Relaxed structures from a DFT study of AlH(EtCp) adsorbed on Al/Co-terminated CoAl(110)

They can include metastable forms and reference structures, such as a clean host or a free molecule. Learned potentials proposed many of the starting structures, and made any amorphous part.

A slab (Al33C7Co32H10), relaxed in rev-vdW-DF2 with the first 32 atoms held:
82
Lattice="9.8332 0 0 -3.2777 9.2708 0 0 0 25" pbc="T T F"
Al 0 0 6
Co 2.458 0 6
Al 4.917 0 6
Co 7.375 0 6
Co -0.819 2.318 6
Al 1.639 2.318 6
Co 4.097 2.318 6
Al 6.555 2.318 6
Al -1.639 4.635 6
Co 0.819 4.635 6
Al 3.278 4.635 6
Co 5.736 4.635 6
Co -2.458 6.953 6
Al 0 6.953 6
Co 2.458 6.953 6
Al 4.917 6.953 6
Co 0.819 1.159 8.007
Al 3.278 1.159 8.007
Co 5.736 1.159 8.007
Al 8.194 1.159 8.007
Al 0 3.477 8.007
Co 2.458 3.477 8.007
Al 4.917 3.477 8.007
Co 7.375 3.477 8.007
Co -0.819 5.794 8.007
Al 1.639 5.794 8.007
Co 4.097 5.794 8.007
Al 6.555 5.794 8.007
Al -1.639 8.112 8.007
Co 0.819 8.112 8.007
Al 3.278 8.112 8.007
Co 5.736 8.112 8.007
Co 2.452 0 9.99
Al 4.909 0.01 10.014
Al 9.828 -0.001 10.047
Co -0.817 2.313 9.996
Al 1.644 2.316 10.012
Co 4.097 2.325 9.991
Al 6.551 2.305 10.004
Al -1.627 4.624 10.01
Co 0.803 4.648 10.008
Al 3.277 4.636 10.041
Co 5.719 4.624 9.986
Co 2.473 6.942 10.017
Co -2.451 6.969 9.993
Al 0.009 6.962 10.011
Al 4.905 6.967 10.044
Co 4.114 9.26 10.016
Co 5.742 1.172 11.944
Co 2.453 3.448 11.942
Al 6.516 5.808 11.878
Co 0.821 8.117 11.934
Co 0.843 1.172 11.962
Co 7.382 3.467 11.964
Co -0.795 5.806 12.04
Al 3.301 1.158 12.132
Al 8.198 1.169 12.077
Al 0.021 3.455 12.104
Al 4.937 3.48 12.119
Al 1.65 5.772 12.066
Co 4.119 5.814 12.108
Al -1.638 8.112 12.06
Al 3.239 8.147 12.06
Co 5.744 8.083 12.155
H -0.883 6.325 13.495
Al 7.79 4.782 13.801
C 3.964 6.689 13.973
C 4.833 7.906 14.013
H 0.685 1.007 14.123
C 4.821 5.527 14.054
C 6.214 7.501 14.178
H 4.435 4.62 14.531
C 6.222 5.986 14.467
H 2.98 6.715 14.455
H 4.45 8.816 14.487
H -1.614 8.045 14.806
C 0.461 0.538 15.108
C -2.661 8.297 15.058
H 9.277 0.849 15.393
H 6.273 5.881 15.574
H 1.168 0.975 15.83
H 7.033 7.904 16.086

A slab (Al33C7Co32H10), relaxed in rev-vdW-DF2 with the first 32 atoms held:
82
Lattice="9.8332 0 0 -3.2777 9.2708 0 0 0 25" pbc="T T F"
Al 0 0 6
Co 2.458 0 6
Al 4.917 0 6
Co 7.375 0 6
Co -0.819 2.318 6
Al 1.639 2.318 6
Co 4.097 2.318 6
Al 6.555 2.318 6
Al -1.639 4.635 6
Co 0.819 4.635 6
Al 3.278 4.635 6
Co 5.736 4.635 6
Co -2.458 6.953 6
Al 0 6.953 6
Co 2.458 6.953 6
Al 4.917 6.953 6
Co 0.819 1.159 8.007
Al 3.278 1.159 8.007
Co 5.736 1.159 8.007
Al 8.194 1.159 8.007
Al 0 3.477 8.007
Co 2.458 3.477 8.007
Al 4.917 3.477 8.007
Co 7.375 3.477 8.007
Co -0.819 5.794 8.007
Al 1.639 5.794 8.007
Co 4.097 5.794 8.007
Al 6.555 5.794 8.007
Al -1.639 8.112 8.007
Co 0.819 8.112 8.007
Al 3.278 8.112 8.007
Co 5.736 8.112 8.007
Co 2.454 0.011 10.011
Co -0.809 2.327 9.986
Al 1.641 2.317 10.045
Co 4.115 2.304 10.014
Al 6.547 2.325 10.014
Al -1.636 4.645 10.016
Co 0.821 4.635 9.987
Al 3.274 4.637 10.008
Co 5.743 4.632 9.999
Al 0.004 6.946 10.019
Al 4.921 6.948 10.04
Co 2.456 6.952 9.98
Co 7.362 6.955 10.011
Al -3.264 9.26 10.033
Al 1.632 9.264 10.02
Co 4.084 9.266 9.993
Al 8.242 1.136 11.91
Co 2.472 3.505 11.945
Co 4.073 5.775 11.943
Co 0.833 8.101 11.945
Co 7.38 3.45 11.979
Co -0.811 5.776 11.953
Al 3.286 8.078 12.041
Co 0.84 1.114 12.065
Co 5.75 1.131 12.066
Al 3.289 1.18 12.098
Al 0.004 3.483 12.085
Al 4.895 3.513 12.101
Al 6.553 5.756 12.128
Al -1.579 8.062 12.072
Co 5.772 8.099 12.055
Al 1.634 5.792 12.154
H 5.512 0.859 13.572
H 1.046 0.939 13.836
Al 6.818 2.26 13.847
H 6.028 7.987 13.908
C -0.067 0.947 14.095
C 5.653 9.022 14.157
H 2.745 8.195 14.724
C -0.633 1.91 14.937
H 4.502 6.429 14.882
C 4.583 9.264 15.038
H -0.239 2.909 15.124
C 7.964 1.375 15.474
C 3.54 8.291 15.493
C 4.095 6.896 15.794
H 3.296 6.238 16.164
H 7.507 1.733 16.403
H 3.033 8.704 16.381
H 4.894 6.939 16.55

A slab (Al33C7Co32H10), relaxed in rev-vdW-DF2 with the first 32 atoms held:
82
Lattice="9.8332 0 0 -3.2777 9.2708 0 0 0 25" pbc="T T F"
Al 0 0 6
Co 2.458 0 6
Al 4.917 0 6
Co 7.375 0 6
Co -0.819 2.318 6
Al 1.639 2.318 6
Co 4.097 2.318 6
Al 6.555 2.318 6
Al -1.639 4.635 6
Co 0.819 4.635 6
Al 3.278 4.635 6
Co 5.736 4.635 6
Co -2.458 6.953 6
Al 0 6.953 6
Co 2.458 6.953 6
Al 4.917 6.953 6
Co 0.819 1.159 8.007
Al 3.278 1.159 8.007
Co 5.736 1.159 8.007
Al 8.194 1.159 8.007
Al 0 3.477 8.007
Co 2.458 3.477 8.007
Al 4.917 3.477 8.007
Co 7.375 3.477 8.007
Co -0.819 5.794 8.007
Al 1.639 5.794 8.007
Co 4.097 5.794 8.007
Al 6.555 5.794 8.007
Al -1.639 8.112 8.007
Co 0.819 8.112 8.007
Al 3.278 8.112 8.007
Co 5.736 8.112 8.007
Co 2.446 0.007 10.024
Al 4.92 0.003 10.025
Co 7.377 0.004 9.995
Al 1.65 2.306 10.028
Co 4.106 2.322 9.991
Al 6.548 2.309 9.992
Co 9.009 2.306 10.006
Co 0.816 4.646 9.988
Co 5.748 4.622 10.005
Al 8.191 4.639 10.019
Al 3.281 4.651 9.999
Co -2.453 6.943 10.006
Al 0 6.959 10.031
Co 2.447 6.96 9.995
Al 4.907 6.951 10.007
Al -3.268 9.266 10.045
Co 2.51 3.516 11.908
Co 4.075 5.806 11.942
Co 5.707 8.079 11.929
Co 5.775 1.201 11.968
Al 0.072 3.44 11.968
Co 7.372 3.44 11.995
Co -0.828 5.753 12.01
Co 0.819 8.128 11.957
Co 0.864 1.137 12.085
Al 8.224 1.134 12.089
Al 3.33 1.181 12.103
Al 4.899 3.521 12.122
Al 6.507 5.801 12.113
Al -1.645 8.066 12.124
Al 3.264 8.115 12.138
Al 1.627 5.81 12.152
H 6.512 2.383 12.951
Al -1.467 4.487 13.837
H 1.171 1.042 13.895
C 0.311 1.697 14.242
H 8.533 0.179 14.637
H 1.405 3.595 14.645
C 0.496 3.002 14.74
C 8.898 1.197 14.776
H 6.067 0.474 15.066
C 8.278 2.193 15.515
C -0.696 3.374 15.482
H 6.273 2.882 15.717
C 6.264 0.762 16.112
C 6.939 2.129 16.183
H -0.671 4.104 16.299
H 5.299 0.777 16.637
H 3.612 9.252 16.57
H 7.047 2.449 17.236

A slab (Al33C7Co32H10), relaxed in rev-vdW-DF2 with the first 32 atoms held:
82
Lattice="9.8332 0 0 -3.2777 9.2708 0 0 0 25" pbc="T T F"
Al 0 0 6
Co 2.458 0 6
Al 4.917 0 6
Co 7.375 0 6
Co -0.819 2.318 6
Al 1.639 2.318 6
Co 4.097 2.318 6
Al 6.555 2.318 6
Al -1.639 4.635 6
Co 0.819 4.635 6
Al 3.278 4.635 6
Co 5.736 4.635 6
Co -2.458 6.953 6
Al 0 6.953 6
Co 2.458 6.953 6
Al 4.917 6.953 6
Co 0.819 1.159 8.007
Al 3.278 1.159 8.007
Co 5.736 1.159 8.007
Al 8.194 1.159 8.007
Al 0 3.477 8.007
Co 2.458 3.477 8.007
Al 4.917 3.477 8.007
Co 7.375 3.477 8.007
Co -0.819 5.794 8.007
Al 1.639 5.794 8.007
Co 4.097 5.794 8.007
Al 6.555 5.794 8.007
Al -1.639 8.112 8.007
Co 0.819 8.112 8.007
Al 3.278 8.112 8.007
Co 5.736 8.112 8.007
Al 9.815 0.004 10.027
Co -0.818 2.322 9.996
Al 1.634 2.309 10.005
Co 4.093 2.323 10.003
Al 6.562 2.317 10.004
Co 0.816 4.627 9.986
Al 3.298 4.631 10.014
Co 5.736 4.645 10.011
Co 7.374 6.941 10.009
Al -0.018 6.961 10.012
Co 2.458 6.973 9.989
Al 4.921 6.955 9.997
Co -0.814 9.267 10.009
Co 4.09 9.263 9.998
Al 4.904 0.005 10.052
Al -1.63 4.636 10.052
Co 0.827 1.185 11.945
Co 5.772 1.199 11.941
Al 1.628 5.814 11.898
Co 7.373 3.431 11.953
Co 2.451 3.481 11.971
Co 4.111 5.831 12.023
Co 5.679 8.042 11.979
Al -1.736 8.166 12.04
Al 3.295 1.165 12.107
Al -0.003 3.483 12.128
Al 4.939 3.472 12.133
Al 6.599 5.741 12.117
Co -0.79 5.875 12.059
Co 0.773 8.049 12.112
Al 3.229 8.155 12.089
Al 8.217 1.135 12.152
H 4.711 7.052 12.989
Al 2.951 4.758 13.811
C 0.472 6.647 13.806
H -0.541 6.117 13.881
C 0.463 8.082 14.116
H -0.476 8.589 14.379
C 1.572 6.018 14.716
C 1.641 8.354 14.941
H 5.222 0.09 15.229
C 2.251 7.196 15.322
H 1.072 5.365 15.458
H 4.231 6.467 15.603
H 4.417 8.97 15.726
C 3.479 7.057 16.169
C 4.117 8.374 16.602
H 3.237 6.44 17.055
H 5.016 8.19 17.207
H 3.422 8.978 17.204
